Relaxed point defects in CaGd4O7 (P-1)

Each is one defect in a periodic cell, named by the atoms that it adds and removes. Nearby atoms may have rearranged, and its site needn't be the most stable one. Unless it was free, the lattice is the bulk crystal's, which may come from another functional.

One interstitial Cu atom (Ca4CuGd16O28, net moment 15 μB), relaxed in r2SCAN with the lattice free:
49
Lattice="7.1957 -0.0486 0.0183 -0.0546 9.2063 0.0152 -5.4832 21.964 10.9798" pbc="T T T"
O 0.854 1.126 0.006
O 6.197 8.099 0.044
Ca 0.726 3.417 0.513
Gd 4.415 3.164 0.681
O 4.353 5.564 1.063
O 0.89 5.779 1.103
Gd 0.816 8.279 1.355
Gd 4.36 8.524 1.411
Cu 2.119 10.645 1.495
O -1.041 12.542 2.063
O 2.531 12.494 2.106
Gd 2.621 14.622 2.898
Gd -0.975 14.682 2.876
O -0.908 7.704 2.976
O 2.727 7.657 3.028
O 0.959 9.926 3.144
O 4.609 9.94 3.239
Gd -0.808 11.031 3.769
Ca 2.799 10.989 3.946
O 0.808 14.891 4.238
O 4.44 14.856 4.247
Gd 0.893 17.283 4.708
Gd 4.496 17.256 4.723
O -0.944 12.599 5.403
O 2.645 12.586 5.537
O -0.88 18.531 5.514
O 2.688 18.475 5.646
Gd -2.726 13.843 6.28
Gd 0.836 13.811 6.286
O -2.722 16.211 6.729
O 0.884 16.175 6.734
Ca -1.008 20.108 7.216
Gd 2.593 20.091 7.266
O -2.835 21.183 7.879
O 0.823 21.151 7.877
O -1.009 23.407 7.969
O 2.627 23.417 8.05
Gd 2.672 16.445 8.055
Gd -0.907 16.47 8.099
O -1.024 18.591 8.874
O 2.649 18.555 8.927
Gd -2.796 22.73 9.6
Gd 0.836 22.668 9.605
O 0.698 25.441 9.882
O -2.76 25.484 9.885
Gd -2.789 27.92 10.281
Ca 0.711 27.951 10.28
O -0.923 23.043 10.877
O -2.831 30.014 10.902

One interstitial H atom (Ca8Gd32HO56, net moment 27 μB), relaxed in r2SCAN with the lattice free:
97
Lattice="-7.1881 9.1474 0.0205 -7.2164 -9.157 -0.0349 9.0062 -14.789 10.8456" pbc="T T T"
O -8.107 -1.072 0.002
O -4.485 -1.09 -0.002
O -0.913 -1.065 0.016
O -9.915 1.073 -0.007
O -2.709 1.085 0.016
Ca -6.295 -5.966 0.657
Gd -9.895 3.186 0.677
Ca -6.287 3.188 0.695
Gd -2.69 3.199 0.686
O -9.952 -3.512 1.046
O -2.754 -3.514 1.056
O -6.245 -3.441 1.085
O -6.234 5.711 1.116
Gd -6.325 -9.936 1.321
Gd -9.891 -0.794 1.355
Gd -6.313 -0.777 1.354
Gd -2.689 -0.778 1.378
O -8.138 -5.848 2.039
O -4.46 -5.836 2.02
O -4.444 3.323 2.046
O -0.944 -5.848 2.054
Gd -11.701 -3.739 2.838
Gd -8.077 -3.709 2.822
Gd -4.503 -3.743 2.85
Gd -0.874 -3.714 2.843
O -4.494 -10.621 2.929
O -8.106 -1.483 2.924
O -0.912 -1.483 2.937
O -2.668 -8.399 3.013
O -4.481 -1.472 2.966
O -6.344 -8.411 3.058
O -6.336 0.75 3.093
O -2.66 0.77 3.078
Gd -8.105 -7.363 3.726
Ca -4.501 -7.36 3.671
Gd -0.923 -7.362 3.746
Ca -4.5 1.81 3.709
O -2.69 -12.607 4.153
O -6.311 -3.461 4.186
O -2.68 -3.469 4.187
O 0.906 -3.45 4.193
Gd -6.302 -10.254 4.623
Gd -2.716 -10.256 4.636
Gd -6.277 -1.1 4.651
Gd -2.702 -1.104 4.667
H -2.763 -6.972 5.344
O -8.092 -5.76 5.333
O -0.833 -5.709 5.318
O -8.113 -9.041 5.441
O 2.721 -5.764 5.398
O -4.531 -5.74 5.368
O -4.53 -9.075 5.505
O -0.888 -9.055 5.452
O 2.696 -9.044 5.505
Gd -2.693 -13.703 6.17
Gd 0.868 -13.694 6.195
Gd -2.67 -4.55 6.204
Gd 0.924 -4.541 6.22
O -6.291 -11.347 6.65
O -2.715 -11.343 6.655
O 0.913 -11.342 6.656
O -2.702 -2.2 6.684
Ca -0.896 -16.615 7.129
Gd -4.476 -7.449 7.093
Gd 2.709 -7.443 7.113
Ca -0.896 -7.458 7.15
O 0.943 -15.556 7.74
O -2.736 -15.576 7.761
O -2.724 -6.416 7.827
O 0.943 -6.399 7.774
O -4.486 -13.327 7.901
O -0.91 -13.335 7.869
O 2.715 -13.326 7.904
O -0.903 -4.184 7.9
Gd -4.515 -11.095 8.005
Gd -0.894 -11.062 7.991
Gd 2.684 -11.099 8.017
Gd 6.309 -11.065 7.999
O -0.951 -18.129 8.791
O -4.453 -8.957 8.783
O -0.936 -8.969 8.815
O 2.743 -8.959 8.798
Gd -2.706 -14.031 9.462
Gd 0.919 -14.031 9.486
Gd 4.497 -14.014 9.484
Gd 0.928 -4.877 9.517
O 0.839 -20.517 9.723
O 0.851 -11.366 9.752
O -2.643 -11.292 9.78
O 4.557 -11.295 9.79
Ca 0.891 -17.995 10.145
Gd -2.705 -18.006 10.152
Gd 4.501 -17.99 10.161
Ca 0.899 -8.843 10.181
O -2.686 -15.892 10.82
O -4.484 -13.744 10.819
O 2.713 -13.734 10.833

One interstitial Ag atom (AgCa8Gd32O56, net moment 27 μB), relaxed in r2SCAN with the lattice free:
97
Lattice="-7.2145 9.1969 0.0238 -7.2323 -9.1983 -0.0211 9.0281 -14.8743 10.8789" pbc="T T T"
O -8.134 -1.057 0.018
O -4.475 -1.1 0.015
O -0.914 -1.066 0.005
O -9.945 1.099 0.018
O -6.287 1.058 0.013
O -2.709 1.098 0.011
Gd -9.912 -5.997 0.719
Ca -6.313 -5.963 0.688
Gd -9.921 3.202 0.72
Ca -6.288 3.204 0.701
O -9.984 -3.535 1.061
O -2.715 -3.548 1.089
O -6.25 -3.442 1.121
O -6.254 5.731 1.1
Gd -6.341 -9.948 1.293
Gd -9.913 -0.765 1.367
Gd -6.321 -0.787 1.365
Gd -2.682 -0.755 1.392
O -4.466 -5.841 2.044
O -0.919 -5.879 2.06
O -8.143 -5.849 2.083
O -4.453 3.333 2.066
Gd -11.718 -3.763 2.837
Gd -8.094 -3.699 2.838
Gd -0.889 -3.733 2.824
O -4.516 -10.68 2.935
Gd -4.507 -3.745 2.884
O -8.124 -1.472 2.937
O -0.87 -1.492 2.94
O -2.66 -8.408 3.028
O -4.471 -1.471 2.979
O -6.351 -8.453 3.072
O -6.333 0.745 3.111
O -2.643 0.806 3.059
Ca -4.506 -7.378 3.71
Gd -0.888 -7.399 3.745
Ca -4.498 1.812 3.727
Gd -8.107 -7.38 3.785
O -2.698 -12.658 4.168
O -6.321 -3.455 4.207
O -2.67 -3.468 4.205
O 0.918 -3.509 4.153
Gd -6.267 -10.367 4.486
Gd -2.69 -10.285 4.661
Gd -6.296 -1.093 4.675
Gd -2.713 -1.101 4.701
O -8.235 -9.005 5.41
O -4.404 -9.044 5.448
O -4.507 -5.762 5.418
O -0.906 -5.793 5.359
O 2.71 -5.801 5.417
O -8.14 -5.738 5.394
O -0.884 -9.073 5.458
O 2.701 -9.102 5.522
Gd -2.749 -13.718 6.199
Gd 0.9 -13.744 6.216
Gd -2.69 -4.565 6.23
Gd 0.887 -4.6 6.21
O -6.36 -11.517 6.622
O -2.74 -11.383 6.696
O 0.898 -11.397 6.69
O -2.714 -2.202 6.727
Ag -6.621 -9.264 7.01
Gd 2.692 -7.49 7.137
Gd -4.48 -7.442 7.145
Ca -0.9 -7.514 7.191
Ca -0.975 -16.38 7.27
O -2.869 -15.555 7.844
O 0.989 -15.503 7.82
O -2.706 -6.423 7.828
O 0.936 -6.435 7.789
O -0.953 -13.416 7.911
O 2.757 -13.356 7.957
O -4.542 -13.349 7.952
Gd -0.912 -11.138 8.046
Gd 2.676 -11.142 8.035
O -0.922 -4.245 7.964
Gd -4.554 -11.134 8.05
Gd 6.238 -11.236 8.16
O -1.046 -18.174 8.817
O 2.736 -9.005 8.83
O -4.35 -8.975 8.876
O -0.925 -9.039 8.861
Gd 4.507 -14.125 9.523
Gd -2.741 -14.032 9.528
Gd 0.917 -4.913 9.532
Gd 0.934 -14.051 9.555
O 0.818 -20.599 9.784
O -2.645 -11.381 9.838
O 0.854 -11.448 9.792
O 4.575 -11.356 9.845
Ca 0.894 -18.061 10.139
Gd -2.735 -18.081 10.22
Gd 4.556 -18.102 10.24
Ca 0.906 -8.901 10.227
O -2.699 -15.946 10.868
O -4.528 -13.784 10.875

One interstitial Li atom (Ca8Gd32LiO56, net moment 29 μB), relaxed in r2SCAN with the lattice free:
97
Lattice="-7.2212 9.1027 0.0193 -7.2313 -9.0981 -0.0142 9.0361 -14.7268 10.8882" pbc="T T T"
O -8.172 -0.996 0.017
O -6.293 -7.864 0.053
Ca -6.343 -5.452 0.08
O -4.473 -1.007 0.079
Gd -9.88 -5.906 0.714
Gd -10.014 3.235 0.655
Ca -6.322 3.179 0.714
O -9.939 -3.473 1.023
O -2.773 -3.441 1.013
O -6.265 -3.287 1.03
O -6.301 5.746 1.087
Gd -6.325 -9.915 1.316
Gd -6.343 -0.741 1.346
Gd -9.949 -0.739 1.36
Gd -2.664 -0.71 1.372
Li -6.175 -7.068 1.763
O -7.927 -5.869 1.949
O -4.651 -5.846 1.955
O -0.995 -5.792 2.033
O -4.456 3.35 2.045
Gd -8.041 -3.676 2.749
Gd -4.547 -3.654 2.725
Gd -0.931 -3.654 2.772
O -4.512 -10.559 2.903
O -8.118 -1.451 2.925
O -0.902 -1.413 2.913
Gd -11.738 -3.717 2.975
O -4.486 -1.414 2.983
O -2.663 0.853 3.041
O -6.295 -8.303 3.083
O -2.685 -8.332 3.076
O -6.355 0.787 3.07
Gd -0.901 -7.303 3.737
Ca -4.523 1.82 3.705
Gd -8.125 -7.299 3.788
Ca -4.449 -7.277 3.795
O -2.576 -12.589 4.089
O 0.791 -3.474 4.137
O -6.291 -3.457 4.163
O -2.732 -3.434 4.154
Gd -6.296 -10.229 4.625
Gd -2.686 -10.243 4.617
Gd -6.291 -1.074 4.66
Gd -2.726 -1.065 4.671
O -0.862 -8.951 5.436
O -8.144 -8.928 5.428
O -8.105 -5.711 5.365
O -0.944 -5.727 5.38
O 2.7 -5.701 5.369
O 2.715 -8.948 5.481
O -4.467 -5.777 5.495
O -4.503 -9.065 5.642
Gd -2.72 -13.567 6.162
Gd 0.898 -13.626 6.199
Gd -2.695 -4.451 6.174
Gd 0.904 -4.481 6.189
O -6.512 -11.258 6.638
O -2.519 -11.253 6.626
O 0.983 -11.301 6.658
O -2.751 -2.155 6.678
Gd 2.709 -7.382 7.126
Ca -0.951 -16.472 7.155
Gd -4.527 -7.388 7.192
Ca -0.853 -7.359 7.152
Gd -4.511 -10.924 7.596
O 0.914 -15.5 7.834
O -2.787 -15.389 7.759
O 0.982 -6.278 7.786
O -0.872 -13.264 7.925
O 2.786 -13.315 7.915
O -1.004 -4.198 7.922
O -4.503 -13.101 7.976
Gd -0.815 -10.994 8.033
Gd 2.711 -11.061 8.08
Gd 6.274 -11.01 8.071
O -2.726 -6.711 8.172
O -1.043 -17.982 8.801
O -4.53 -9.015 8.836
O -0.788 -8.881 8.789
O 2.773 -8.903 8.808
Gd -2.727 -13.873 9.488
Gd 0.901 -13.916 9.533
Gd 4.518 -13.943 9.526
Gd 0.944 -4.761 9.54
O 0.692 -20.363 9.766
O 0.902 -11.32 9.784
O 4.535 -11.239 9.837
O -2.516 -11.126 9.768
Gd 4.61 -17.67 9.944
Ca 0.796 -17.779 10.085
Ca 0.952 -8.777 10.208
Gd 4.506 -8.827 10.262
O -2.718 -15.767 10.835
O 8.16 -15.719 10.868
O 2.72 -13.65 10.855
O -0.941 -13.605 10.891
O 6.339 -13.611 10.876

One interstitial Ni atom (Ca8Gd32NiO56, net moment 28 μB), relaxed in r2SCAN with the lattice free:
97
Lattice="-7.1798 9.1744 -0.014 -7.2208 -9.194 -0.0141 9.0039 -14.8675 10.9217" pbc="T T T"
O -8.133 -1.054 -0.01
O -0.915 -1.075 0.031
O -13.492 1.035 -0.015
O -9.929 1.09 0
Ca -6.326 -5.975 0.66
Gd -9.913 3.208 0.671
Ca -6.289 3.204 0.683
Gd -2.726 3.165 0.787
O -9.969 -3.56 1.014
O -2.786 -3.528 1.059
O -6.267 -3.428 1.087
O -6.25 5.739 1.119
Gd -9.91 -0.776 1.346
Gd -6.332 -0.781 1.342
Gd -2.707 -0.755 1.344
Gd -6.327 -9.981 1.367
O -4.495 -5.848 2.041
O -0.964 -5.854 2.074
O -8.133 -5.849 2.079
O -4.486 3.347 2.088
Gd -11.726 -3.724 2.821
Gd -8.082 -3.708 2.837
Gd -4.515 -3.742 2.834
Gd -0.877 -3.718 2.855
O -8.133 -1.48 2.914
O -4.483 -1.464 2.941
O -4.529 -10.64 2.963
O -0.944 -1.477 2.96
O -2.677 0.844 2.982
O -6.381 -8.455 3.12
O -2.707 -8.411 3.075
O -6.349 0.744 3.074
Ca -4.545 -7.37 3.7
Ca -4.527 1.818 3.726
Gd -8.128 -7.367 3.753
Gd -0.932 -7.385 3.752
O -2.719 -12.639 4.184
O -2.7 -3.489 4.174
O -6.306 -3.444 4.196
O 0.886 -3.449 4.226
Gd -2.736 -1.109 4.576
Gd -6.348 -10.284 4.71
Gd -2.738 -10.286 4.664
Gd -6.297 -1.088 4.66
O -8.053 -5.723 5.344
O -4.473 -5.796 5.415
O -0.871 -5.779 5.351
O 2.739 -5.79 5.449
O -4.545 -9.106 5.536
O -0.931 -9.057 5.469
O -8.188 -8.971 5.464
O 2.654 -9.049 5.482
Gd -2.698 -13.729 6.217
Gd 0.93 -13.701 6.24
Gd -2.666 -4.573 6.203
Gd 0.928 -4.599 6.235
O -2.69 -2.151 6.619
O -6.294 -11.422 6.73
O -2.698 -11.382 6.697
O 0.942 -11.351 6.715
Gd -4.478 -7.487 7.133
Ca -0.844 -16.462 7.179
Ni 5.164 -9.61 7.243
Ca -0.858 -7.497 7.196
Gd 2.773 -7.52 7.159
O -2.739 -15.57 7.822
O 1.009 -15.527 7.829
O -2.716 -6.472 7.803
O 0.996 -6.451 7.793
O -0.891 -13.387 7.929
O -0.897 -4.313 7.907
O -4.489 -13.367 7.979
O 2.778 -13.331 7.959
Gd -4.487 -11.142 8.041
Gd -0.868 -11.119 8.054
Gd 2.749 -11.098 8.071
Gd 6.428 -11.328 8.311
O -0.963 -18.141 8.725
O -4.47 -9 8.827
O -0.952 -9.02 8.861
O 2.633 -8.971 8.909
Gd -2.712 -14.085 9.534
Gd 4.476 -14.117 9.531
Gd 0.916 -14.043 9.567
Gd 0.972 -4.989 9.556
O -2.654 -11.35 9.834
O 0.823 -11.444 9.833
O 0.873 -20.576 9.878
O 4.574 -11.395 9.95
Ca 0.856 -18.064 10.215
Gd 4.476 -18.082 10.235
Gd 4.507 -8.915 10.165
Ca 0.863 -8.917 10.269
O -2.691 -15.989 10.876
O 4.506 -15.96 10.898
O 2.714 -13.806 10.903
O 6.304 -13.776 10.874

One interstitial Co atom (Ca8CoGd32O56, net moment 29 μB), relaxed in r2SCAN with the lattice free:
97
Lattice="-7.1546 9.2166 0.0261 -7.154 -9.2037 -0.0277 8.9597 -14.8977 10.8637" pbc="T T T"
O -9.836 1.253 0.188
Ca -6.205 -6.017 0.646
Gd -2.68 3.143 0.721
Ca -6.256 3.187 0.692
Gd -9.821 3.347 0.665
O -9.867 -3.661 1.082
O -6.203 -3.436 1.077
O -2.719 -3.449 1.056
O -6.181 5.761 1.111
Gd -6.214 -9.994 1.284
Gd -6.304 -0.779 1.323
Gd -2.657 -0.796 1.344
Gd -9.822 -0.695 1.402
O -8.031 -5.873 2.025
O -4.409 -5.814 2.04
O -0.911 -5.847 2.067
O -4.44 3.327 2.064
Gd -11.599 -3.772 2.849
Gd -8.028 -3.731 2.829
Gd -4.477 -3.719 2.834
Gd -0.851 -3.704 2.819
O -4.423 -10.703 2.909
O -8.057 -1.484 2.902
O -0.874 -1.482 2.898
O -6.233 -8.469 3.018
O -4.45 -1.453 2.957
O -2.629 0.8 2.999
O -2.634 -8.434 3.149
O -6.289 0.75 3.077
Gd -8 -7.415 3.653
Gd -0.867 -7.379 3.739
Ca -4.456 -7.344 3.7
Ca -4.454 1.811 3.725
O -2.644 -12.685 4.175
O -6.261 -3.46 4.201
O -2.654 -3.478 4.184
O 0.91 -3.492 4.194
Gd -6.211 -10.324 4.602
Gd -2.675 -10.296 4.649
Gd -6.22 -1.079 4.648
Gd -2.676 -1.121 4.648
O -8.023 -9.126 5.333
O -8.019 -5.817 5.297
O -4.481 -5.812 5.438
O -0.873 -5.803 5.367
O 2.73 -5.822 5.415
O -4.482 -9.078 5.517
O -0.857 -9.099 5.473
O 2.733 -9.071 5.497
Gd -2.636 -13.773 6.186
Gd 0.892 -13.778 6.196
Gd -2.662 -4.578 6.208
Gd 0.918 -4.592 6.219
O -6.231 -11.418 6.65
O 0.958 -11.384 6.643
O -2.687 -11.384 6.657
O -2.666 -2.202 6.684
Ca -0.871 -16.795 6.909
Gd -4.514 -7.482 7.15
Gd 2.759 -7.486 7.147
Ca -0.869 -7.482 7.162
O -2.572 -15.703 7.812
O 0.826 -15.689 7.807
O -0.876 -13.316 7.83
O -2.727 -6.474 7.815
O 0.982 -6.448 7.787
O -4.4 -13.414 7.885
O 2.686 -13.42 7.897
O -0.889 -4.224 7.895
Gd -4.462 -11.173 8.018
Gd 2.698 -11.178 8.029
Gd 6.299 -11.18 8.029
Gd -0.854 -11.06 7.951
O -0.876 -18.225 8.754
O -4.432 -9.03 8.803
O -0.906 -8.991 8.83
O 2.779 -9.034 8.802
Co -0.882 -16.232 9.472
Gd 4.458 -14.137 9.478
Gd -2.568 -14.034 9.483
Gd 0.836 -14.042 9.502
Gd 0.961 -4.92 9.522
O 0.873 -20.689 9.738
O 0.87 -11.394 9.753
O 4.559 -11.415 9.804
O -2.602 -11.322 9.787
Gd 4.488 -18.089 10.148
Ca 0.933 -18.227 10.233
Ca 0.94 -8.876 10.172
Gd 4.519 -8.997 10.254
O -2.552 -16.008 10.77
O 0.81 -16.014 10.784
O 4.482 -15.989 10.842
O -4.402 -13.836 10.842
O 6.274 -13.842 10.831
O 8.093 -15.967 10.853
O 2.687 -13.848 10.852

One interstitial C atom (CCa8Gd32O56, net moment 28 μB), relaxed in r2SCAN with the lattice free:
97
Lattice="-7.1708 9.1506 0.0033 -7.2509 -9.2009 -0.0664 9.0119 -14.7932 10.8721" pbc="T T T"
O -11.707 -1.131 -0.044
O -8.111 -1.089 -0.028
O -13.537 1.01 -0.044
O -9.914 1.05 -0.025
Ca -6.325 -5.991 0.606
Gd -9.887 3.161 0.65
Gd -2.672 3.191 0.622
Ca -6.252 3.17 0.655
O -9.96 -3.566 1.007
O -2.765 -3.564 1.014
O -6.258 -3.487 1.041
O -6.213 5.687 1.085
Gd -6.375 -9.983 1.296
Gd -9.901 -0.813 1.319
Gd -6.306 -0.811 1.306
Gd -2.677 -0.793 1.331
O -8.168 -5.9 2.009
O -4.495 -5.894 1.986
O -0.94 -5.877 2.023
O -4.413 3.293 2.016
Gd -11.688 -3.815 2.775
Gd -4.516 -3.797 2.792
Gd -8.086 -3.743 2.773
Gd -0.86 -3.742 2.817
O -4.531 -10.683 2.906
O -8.123 -1.522 2.879
O -4.484 -1.52 2.915
O -0.921 -1.521 2.913
O -2.705 -8.424 3.022
O -6.341 0.711 3.034
O -6.427 -8.47 3.083
O -2.635 0.724 3.062
Ca -4.558 -7.408 3.655
Gd -0.93 -7.396 3.707
Gd -8.165 -7.345 3.69
Ca -4.499 1.762 3.67
O -2.712 -12.668 4.125
O -6.31 -3.513 4.134
O -2.702 -3.53 4.136
O 0.922 -3.507 4.169
Gd -6.251 -10.366 4.574
Gd -2.723 -10.308 4.612
Gd -2.815 -1.201 4.58
Gd -6.333 -1.146 4.615
O -8.05 -5.767 5.329
O -0.846 -5.79 5.315
O -0.945 -9.07 5.417
O -4.459 -5.823 5.359
O 2.777 -5.798 5.382
O -4.491 -9.137 5.473
O 2.546 -9.129 5.464
C -8.08 -9.15 5.686
O -1.962 0.659 5.898
Gd -2.706 -13.74 6.161
Gd 0.916 -13.739 6.166
Gd -2.646 -4.589 6.176
Gd 0.944 -4.599 6.202
O -6.267 -11.444 6.591
O -2.699 -11.408 6.637
O 0.899 -11.41 6.64
O -2.689 -2.227 6.632
Gd -4.45 -7.502 7.063
Ca -0.823 -7.507 7.131
Gd 2.813 -7.508 7.058
Ca -0.88 -16.393 7.366
O 1.029 -6.45 7.739
O -2.816 -15.541 7.831
O 1.053 -15.519 7.795
O -2.675 -6.469 7.754
O -0.9 -13.423 7.878
O -4.512 -13.35 7.89
O 2.777 -13.33 7.909
O -0.853 -4.191 7.879
Gd -4.529 -11.133 7.959
Gd -0.892 -11.139 7.991
Gd 2.695 -11.115 7.979
Gd 6.325 -11.047 7.963
O -0.954 -18.146 8.794
O -4.434 -9.001 8.764
O -0.907 -9.033 8.789
O 2.78 -8.987 8.783
Gd 4.526 -14.058 9.45
Gd -2.729 -14.025 9.489
Gd 0.956 -14.012 9.505
Gd 0.975 -4.909 9.483
O 0.823 -20.539 9.697
O 0.87 -11.419 9.74
O -2.635 -11.352 9.766
O 4.599 -11.288 9.784
Gd -2.725 -18.046 10.129
Ca 0.89 -18.032 10.139
Gd 4.508 -18.034 10.142
Ca 0.928 -8.875 10.154
O 4.542 -15.922 10.82
O 2.763 -13.762 10.83
O 6.319 -13.728 10.848
O 8.113 -15.89 10.858

One interstitial P atom (Ca8Gd32O56P, net moment 27 μB), relaxed in r2SCAN with the lattice free:
97
Lattice="-7.2111 9.2006 0.048 -7.2218 -9.1979 -0.0324 9.016 -14.8578 10.8258" pbc="T T T"
O -6.368 -8.126 -0.009
O -8.127 -1.063 0.007
O -9.927 1.094 0.037
Ca -6.323 -5.964 0.627
Gd -2.692 3.174 0.649
Gd -9.922 3.205 0.715
Ca -6.276 3.183 0.692
O -2.748 -3.575 1.031
O -9.969 -3.571 1.064
O -6.248 -3.476 1.067
O -6.24 5.682 1.103
Gd -6.35 -9.98 1.296
Gd -6.305 -0.812 1.34
Gd -9.906 -0.785 1.361
Gd -2.666 -0.8 1.35
O -8.146 -5.883 2.049
O -4.483 -5.89 2.012
O -0.923 -5.904 2.024
O -4.427 3.276 2.044
Gd -11.689 -3.828 2.807
Gd -4.509 -3.775 2.809
Gd -0.88 -3.765 2.816
O -4.494 -10.726 2.883
Gd -8.097 -3.749 2.872
O -8.127 -1.521 2.917
O -4.456 -1.494 2.931
O -0.874 -1.548 2.893
O -2.675 -8.452 3.034
O -6.4 -8.49 3.117
O -6.347 0.719 3.073
O -2.599 0.733 3.07
Ca -4.528 -7.419 3.67
Gd -0.892 -7.422 3.706
Gd -8.124 -7.306 3.739
Ca -4.486 1.75 3.7
O -2.707 -12.673 4.128
O 0.941 -3.571 4.132
O -6.28 -3.47 4.166
O -2.697 -3.511 4.163
Gd -6.138 -10.479 4.493
Gd -2.67 -10.329 4.62
Gd -2.8 -1.154 4.638
Gd -6.341 -1.134 4.651
O -0.893 -5.812 5.316
O -8.087 -5.607 5.29
O -0.905 -9.096 5.413
O -4.504 -5.831 5.379
O 2.739 -5.827 5.353
O -4.441 -9.205 5.485
O 2.577 -9.203 5.452
O -9.291 -8.281 5.907
P -7.859 -9.05 5.983
Gd -2.716 -13.754 6.157
Gd 0.936 -13.762 6.152
Gd -2.684 -4.604 6.191
Gd 0.916 -4.636 6.191
O -6.287 -11.463 6.584
O -2.69 -11.441 6.65
O 0.89 -11.449 6.643
O -2.712 -2.213 6.665
Gd 2.801 -7.545 7.031
Gd -4.559 -7.53 7.066
Ca -0.879 -7.532 7.134
Ca -0.932 -16.225 7.578
O 0.994 -6.484 7.711
O 1.082 -15.491 7.808
O -2.755 -6.513 7.759
O -2.918 -15.471 7.873
O -0.914 -13.486 7.895
O 2.808 -13.351 7.898
O -4.578 -13.326 7.922
Gd -4.542 -11.123 7.929
Gd 2.715 -11.143 7.949
O -0.904 -4.232 7.895
Gd -0.886 -11.182 8.009
Gd 6.333 -11.15 8.001
O -0.978 -18.162 8.816
O -0.937 -9.071 8.791
O -4.484 -9.012 8.789
O 2.759 -9.02 8.766
Gd 4.512 -14.15 9.417
Gd -2.773 -13.988 9.526
Gd 0.962 -14.015 9.522
Gd 0.923 -4.947 9.465
O 0.815 -20.579 9.693
O 0.857 -11.463 9.744
O -2.655 -11.381 9.783
O 4.597 -11.334 9.768
Gd 4.515 -18.098 10.097
Ca 0.912 -8.912 10.145
Ca 0.894 -18.092 10.152
Gd 4.492 -8.896 10.196
O 4.545 -15.998 10.798
O -2.705 -15.943 10.824
O 2.777 -13.819 10.828
O 6.318 -13.805 10.807
O 0.904 -6.773 10.844

One interstitial N atom (Ca8Gd32NO56, net moment 27 μB), relaxed in r2SCAN with the lattice free:
97
Lattice="-7.1592 9.1445 -0.0024 -7.2474 -9.2012 -0.0668 9.0003 -14.7875 10.8792" pbc="T T T"
O -11.692 -1.129 -0.042
O -8.106 -1.085 -0.027
O -0.892 -1.085 -0.007
O -13.512 1.015 -0.043
O -9.902 1.056 -0.024
Ca -6.315 -5.979 0.613
Gd -9.873 3.17 0.646
Gd -2.669 3.187 0.648
Ca -6.246 3.172 0.657
O -9.954 -3.562 1.011
O -6.253 -3.474 1.048
O -2.757 -3.546 1.023
O -6.2 5.697 1.087
Gd -6.371 -9.972 1.301
Gd -9.889 -0.806 1.324
Gd -6.302 -0.802 1.31
Gd -2.677 -0.79 1.337
O -8.158 -5.892 2.02
O -4.488 -5.875 1.994
O -0.944 -5.863 2.032
O -4.415 3.302 2.026
Gd -11.676 -3.806 2.783
Gd -4.497 -3.776 2.807
Gd -8.07 -3.736 2.783
Gd -0.856 -3.729 2.822
O -4.542 -10.667 2.923
O -8.117 -1.514 2.881
O -4.471 -1.502 2.924
O -0.91 -1.505 2.916
O -2.71 -8.412 3.031
O -6.338 0.722 3.033
O -2.635 0.749 3.037
O -6.427 -8.458 3.108
Ca -4.556 -7.387 3.662
Gd -0.935 -7.382 3.716
Gd -8.169 -7.339 3.699
Ca -4.498 1.769 3.679
O -2.712 -12.65 4.136
O -6.297 -3.499 4.142
O -2.684 -3.516 4.149
O 0.92 -3.483 4.185
Gd -6.264 -10.344 4.576
Gd -2.727 -10.292 4.622
Gd -2.769 -1.154 4.604
Gd -6.315 -1.134 4.619
O -8.035 -5.754 5.319
O -0.837 -5.779 5.326
O -0.95 -9.057 5.427
O -4.447 -5.811 5.366
O 2.777 -5.778 5.391
O -4.503 -9.118 5.482
O 2.534 -9.097 5.476
N -8.036 -9.138 5.605
O -1.993 0.672 5.839
Gd -2.698 -13.727 6.171
Gd 0.91 -13.723 6.178
Gd -2.639 -4.575 6.181
Gd 0.947 -4.584 6.212
O -6.287 -11.404 6.601
O -2.705 -11.388 6.645
O 0.901 -11.389 6.649
O -2.668 -2.208 6.646
Gd -4.44 -7.486 7.072
Ca -0.815 -7.492 7.14
Gd 2.819 -7.488 7.073
Ca -0.878 -16.468 7.292
O -2.781 -15.537 7.827
O 1.024 -15.521 7.786
O -2.667 -6.457 7.763
O 1.036 -6.435 7.751
O -0.899 -13.387 7.884
O -4.507 -13.337 7.891
O 2.766 -13.32 7.913
O -0.846 -4.191 7.891
Gd -4.531 -11.119 7.967
Gd -0.894 -11.115 7.994
Gd 2.687 -11.102 7.991
Gd 6.309 -11.051 8.007
O -0.954 -18.15 8.796
O -4.433 -8.99 8.771
O -0.905 -9.012 8.801
O 2.784 -8.974 8.793
Gd -2.717 -14.024 9.488
Gd 0.943 -14.013 9.504
Gd 4.517 -14.047 9.465
Gd 0.98 -4.898 9.495
O 0.816 -20.535 9.716
O 0.87 -11.399 9.747
O -2.634 -11.333 9.774
O 4.594 -11.285 9.802
Gd -2.72 -18.035 10.141
Ca 0.88 -18.02 10.153
Gd 4.496 -18.019 10.157
Ca 0.93 -8.862 10.162
O 4.531 -15.907 10.832
O 2.748 -13.752 10.835
O 6.309 -13.718 10.858
